Relaxed structures: Rh(111) on TiO2-ended SrTiO3(001) (cubic perovskite structure)

The metal film is strained to fit the substrate, and the learned potential PET-MAD placed it. DFT then relaxed the substrate's upper half and the film's two nearest planes, with the rest of the film rigid.

The substrate's slab alone (45 O, 15 Sr and 15 Ti atoms), relaxed in r2SCAN+rVV10:
75
Lattice="3.8971 3.8971 0 -11.6912 7.7941 0 0 0 29.5702" pbc="T T F"
O -1.949 1.948 5.5
O 1.948 1.948 5.5
O -5.846 5.846 5.5
O -1.949 5.846 5.5
O -5.846 9.743 5.5
Sr 0.001 0.001 5.688
Sr -3.896 3.898 5.688
Sr 0.001 3.898 5.688
Sr -7.793 7.795 5.688
Sr -3.896 7.795 5.688
Ti -1.947 1.949 7.401
O 0 1.949 7.446
Ti 1.95 1.949 7.401
O -5.844 3.897 7.447
O -1.947 3.897 7.447
O 1.95 3.897 7.447
O -7.794 5.846 7.446
Ti -5.844 5.846 7.401
O -3.897 5.846 7.446
Ti -1.947 5.846 7.401
O 0 5.846 7.446
O -9.741 7.794 7.447
O -5.844 7.794 7.447
O -7.794 9.743 7.446
Ti -5.844 9.743 7.401
Sr 0 0 9.417
O -1.949 1.948 9.417
O 1.949 1.949 9.417
Sr -3.897 3.897 9.417
Sr 0 3.897 9.417
O -5.846 5.846 9.417
O -1.949 5.846 9.417
Sr -7.794 7.794 9.417
Sr -3.897 7.794 9.417
O -5.846 9.743 9.417
Ti -1.97 1.926 11.331
Ti 1.927 1.926 11.331
Ti -5.869 5.824 11.331
Ti -1.971 5.824 11.331
O -7.783 5.859 11.35
Ti -5.868 9.72 11.333
O 0.011 1.964 11.351
O -5.831 3.908 11.351
O -1.935 3.908 11.352
O 1.964 3.908 11.352
O -3.886 5.86 11.352
O 0.011 5.859 11.352
O -9.729 7.806 11.35
O -5.832 7.804 11.354
O -7.784 9.757 11.353
O -1.935 1.963 13.314
O 1.96 1.962 13.315
O -5.832 5.855 13.315
O -1.935 5.86 13.315
O -5.828 9.76 13.312
Sr -3.915 3.877 13.419
Sr -0.019 3.879 13.42
Sr 3.878 3.878 13.421
Sr -7.815 7.774 13.427
Sr -3.917 7.775 13.419
Ti -1.995 1.902 15.152
Ti 1.898 1.902 15.15
O 0.041 1.988 15.243
O -5.806 3.937 15.245
O -1.917 3.935 15.244
O 1.986 3.94 15.242
Ti -5.891 5.794 15.151
Ti -1.996 5.799 15.152
O -7.752 5.883 15.244
O -3.856 5.884 15.244
O 0.037 5.878 15.244
O -9.704 7.838 15.243
O -5.809 7.836 15.236
Ti -5.895 9.692 15.152
O -7.751 9.781 15.238

The substrate's slab alone (45 O, 15 Sr and 15 Ti atoms), relaxed in r2SCAN+rVV10:
75
Lattice="3.8971 3.8971 0 -11.6912 7.7941 0 0 0 29.5702" pbc="T T F"
O -1.949 1.948 5.5
O 1.948 1.948 5.5
O -5.846 5.846 5.5
O -1.949 5.846 5.5
O -5.846 9.743 5.5
Sr 0.001 0.001 5.688
Sr -3.896 3.898 5.688
Sr 0.001 3.898 5.688
Sr -7.793 7.795 5.688
Sr -3.896 7.795 5.688
Ti -1.947 1.949 7.401
O 0 1.949 7.446
Ti 1.95 1.949 7.401
O -5.844 3.897 7.447
O -1.947 3.897 7.447
O 1.95 3.897 7.447
O -7.794 5.846 7.446
Ti -5.844 5.846 7.401
O -3.897 5.846 7.446
Ti -1.947 5.846 7.401
O 0 5.846 7.446
O -9.741 7.794 7.447
O -5.844 7.794 7.447
O -7.794 9.743 7.446
Ti -5.844 9.743 7.401
Sr 0 0 9.417
O -1.949 1.948 9.417
O 1.949 1.949 9.417
Sr -3.897 3.897 9.417
Sr 0 3.897 9.417
O -5.846 5.846 9.417
O -1.949 5.846 9.417
Sr -7.794 7.794 9.417
Sr -3.897 7.794 9.417
O -5.846 9.743 9.417
Ti -1.935 1.936 11.333
Ti -5.832 5.833 11.333
Ti -1.935 5.833 11.333
Ti -9.729 9.73 11.333
Ti -5.832 9.73 11.333
O -0.007 1.956 11.353
O -5.855 3.903 11.353
O -1.957 3.903 11.353
O 1.94 3.903 11.353
O -7.801 5.853 11.353
O -3.904 5.853 11.353
O -0.007 5.853 11.353
O -9.752 7.8 11.353
O -5.855 7.8 11.353
O -7.801 9.751 11.353
O -1.961 1.96 13.315
O 1.936 1.96 13.315
O -5.858 5.858 13.315
O -1.961 5.858 13.315
O -5.858 9.755 13.315
Sr -3.88 3.88 13.422
Sr 0.018 3.88 13.422
Sr -7.777 7.777 13.422
Sr -3.88 7.777 13.422
Sr -7.777 11.674 13.422
Ti -1.9 1.9 15.153
O -0.041 1.986 15.244
O -5.883 3.938 15.244
O -1.986 3.938 15.244
O 1.911 3.938 15.244
Ti -5.797 5.797 15.153
Ti -1.9 5.797 15.153
O -7.836 5.883 15.244
O -3.939 5.883 15.244
O -0.041 5.883 15.244
O -9.78 7.835 15.244
O -5.883 7.835 15.244
Ti -9.694 9.694 15.153
Ti -5.797 9.694 15.153
O -7.836 9.78 15.244

The strained film alone (48 Rh atoms), relaxed in r2SCAN+rVV10:
48
Lattice="3.8971 3.8971 0 -11.6912 7.7941 0 0 0 29.5702" pbc="T T F"
Rh -0.126 2.765 17.576
Rh -2.724 3.415 17.576
Rh -5.322 4.065 17.576
Rh 1.823 4.714 17.576
Rh -0.775 5.363 17.576
Rh -3.373 6.013 17.576
Rh -5.971 6.662 17.576
Rh -8.569 7.312 17.576
Rh -11.167 7.962 17.576
Rh -4.023 8.611 17.576
Rh -6.621 9.261 17.576
Rh -9.219 9.91 17.576
Rh 0.972 1.665 19.718
Rh -1.626 2.314 19.718
Rh -4.224 2.964 19.718
Rh 2.92 3.613 19.718
Rh 0.322 4.263 19.718
Rh -2.276 4.912 19.718
Rh -4.874 5.562 19.718
Rh -7.472 6.211 19.718
Rh -10.07 6.861 19.718
Rh -2.925 7.51 19.718
Rh -5.523 8.16 19.718
Rh -8.121 8.809 19.718
Rh -0.526 1.215 21.864
Rh 1.422 3.163 21.864
Rh -1.176 3.813 21.864
Rh -3.774 4.463 21.864
Rh -6.372 5.112 21.864
Rh 0.773 5.761 21.864
Rh -1.825 6.411 21.864
Rh -4.423 7.061 21.864
Rh -7.021 7.71 21.864
Rh -9.619 8.36 21.864
Rh -5.073 9.659 21.864
Rh -7.671 10.308 21.864
Rh -0.093 2.73 24.051
Rh -2.691 3.38 24.051
Rh -5.289 4.029 24.051
Rh 1.855 4.679 24.051
Rh -0.743 5.328 24.051
Rh -3.341 5.978 24.051
Rh -5.939 6.628 24.051
Rh -8.537 7.277 24.051
Rh -11.135 7.927 24.051
Rh -3.99 8.576 24.051
Rh -6.588 9.226 24.051
Rh -9.186 9.875 24.051
